Relaxed point defects in CsAu5 (P6/mmm)

Each is one defect in a periodic cell, named by the atoms that it adds and removes. Nearby atoms may have rearranged, and its site needn't be the most stable one. Unless it was free, the lattice is the bulk crystal's, which may come from another functional.

One Cs vacancy (Au45Cs8), relaxed in r2SCAN:
53
Lattice="-9.1895 -5.3055 0 9.1895 -5.3055 0 0 0 12.8663" pbc="T T T"
Au 0 -7.176 0
Cs -3.063 -5.306 0
Cs 3.063 -5.306 0
Au -6.214 -3.588 0
Au 6.214 -3.588 0
Au 0 -3.435 0
Au -2.975 -1.718 0
Au 2.975 -1.718 0
Au -1.519 -7.981 2.149
Au 1.519 -7.981 2.149
Au -6.152 -5.306 2.149
Au 0 -5.306 2.1
Au 6.152 -5.306 2.149
Au -4.595 -2.653 2.1
Au 4.595 -2.653 2.1
Au -1.519 -2.63 2.149
Au 1.519 -2.63 2.149
Cs 0 0 4.198
Au 0 -7.065 4.282
Cs -3.063 -5.306 4.279
Cs 3.063 -5.306 4.279
Au -6.119 -3.533 4.282
Au 0 -3.546 4.282
Au 6.119 -3.533 4.282
Au -3.071 -1.773 4.282
Au 3.071 -1.773 4.282
Au -1.529 -7.963 6.433
Au 1.529 -7.963 6.433
Au -6.132 -5.306 6.433
Au 0 -5.306 6.433
Au 6.132 -5.306 6.433
Au -4.595 -2.653 6.433
Au 4.595 -2.653 6.433
Au -1.529 -2.648 6.433
Au 1.529 -2.648 6.433
Au 0 -7.065 8.584
Cs -3.063 -5.306 8.587
Cs 3.063 -5.306 8.587
Au -6.119 -3.533 8.584
Au 0 -3.546 8.584
Au 6.119 -3.533 8.584
Au -3.071 -1.773 8.584
Au 3.071 -1.773 8.584
Cs 0 0 8.668
Au -1.519 -7.981 10.717
Au 1.519 -7.981 10.717
Au -6.152 -5.306 10.717
Au 6.152 -5.306 10.717
Au -1.519 -2.63 10.717
Au 1.519 -2.63 10.717
Au 0 -5.306 10.766
Au -4.595 -2.653 10.766
Au 4.595 -2.653 10.766

One Au vacancy (Au44Cs9), relaxed in r2SCAN:
53
Lattice="-9.1895 -5.3055 0 9.1895 -5.3055 0 0 0 12.8663" pbc="T T T"
Au 3.063 -8.727 0.033
Au 3.063 -1.884 0.033
Cs -9.106 -5.306 0.136
Cs -3.147 -5.306 0.136
Au -1.532 -7.958 2.144
Au 1.585 -7.806 2.144
Au 4.541 -7.806 2.144
Au 0 -5.306 2.144
Au 6.126 -5.306 2.144
Au 1.585 -2.805 2.144
Au 4.541 -2.805 2.144
Au -1.532 -2.653 2.144
Cs -9.106 -5.306 4.153
Cs -3.147 -5.306 4.153
Au 3.063 -8.727 4.256
Au -0.013 -7.064 4.295
Au 6.139 -7.064 4.295
Au -0.013 -3.547 4.295
Au 6.139 -3.547 4.295
Au 3.063 -1.884 4.256
Cs 3.063 -5.306 4.448
Au -6.126 -5.306 6.346
Au -1.532 -7.958 6.428
Au 1.486 -8.047 6.447
Au -4.549 -7.87 6.447
Au -0.057 -5.306 6.44
Au 6.183 -5.306 6.44
Au -4.549 -2.741 6.447
Au -1.532 -2.653 6.428
Au 1.486 -2.564 6.447
Au 0.007 -7.077 8.578
Au -6.126 -7.036 8.578
Cs -3.053 -5.306 8.578
Cs 3.063 -5.306 8.578
Cs 9.18 -5.306 8.578
Au -6.126 -3.575 8.578
Au 0.007 -3.534 8.578
Au 6.12 -3.534 8.578
Au -3.07 -1.771 8.578
Au -1.532 -7.958 10.727
Au 1.486 -8.047 10.708
Au -4.549 -7.87 10.708
Au -0.057 -5.306 10.715
Au 6.183 -5.306 10.715
Au -4.549 -2.741 10.708
Au -1.532 -2.653 10.727
Au 1.486 -2.564 10.708
Au -6.126 -5.306 10.81
Cs 3.063 -5.306 12.707
Au -0.013 -7.064 12.86
Au 6.139 -7.064 12.86
Au -0.013 -3.547 12.86
Au 6.139 -3.547 12.86
